Relaxed crystal structures

WO3 (R3c), relaxed in r2SCAN+U:
{"group": "R3c", "cell": {"a": 5.29, "c": 13.294}, "sites": [["W", "6a", 0, 0, 0.015], ["O", "18b", 0.56, 0.0023, 0.2478]]}

WO3 (I23), relaxed in r2SCAN+U:
{"group": "I23", "cell": {"a": 7.533}, "sites": [["W", "8c", 0.2711, 0.2711, 0.2711], ["O", "24f", 0.004, 0.2772, 0.2167]]}

Y2W3O12 (C2/c), relaxed in r2SCAN+U:
{"group": "C2/c", "cell": {"a": 7.604, "b": 11.302, "c": 11.291, "beta": 109.12}, "sites": [["Y", "8f", 0.3343, 0.3767, 0.4072], ["W", "4e", 0, 0.1321, 0.25], ["W", "8f", 0.1463, 0.3917, 0.0524], ["O", "8f", 0.1687, 0.0408, 0.2204], ["O", "8f", 0.1294, 0.2086, 0.3934], ["O", "8f", 0.2213, 0.3179, 0.2011], ["O", "8f", 0.3662, 0.4516, 0.0423], ["O", "8f", 0.0534, 0.2819, 0.9402], ["O", "8f", 0.9375, 0.4625, 0.0771]]}

WO3 (R3c), relaxed in r2SCAN+U:
{"group": "R3c", "cell": {"a": 10.559, "c": 13.231}, "sites": [["W", "6a", 0, 0, 0.271], ["W", "18b", 0.157, 0.3054, 0.5766], ["O", "18b", 0.9475, 0.8315, 0.3356], ["O", "18b", 0.1132, 0.1629, 0.6673], ["O", "18b", 0.2187, 0.0026, 0.4985], ["O", "18b", 0.7209, 0.0028, 0.4991]]}
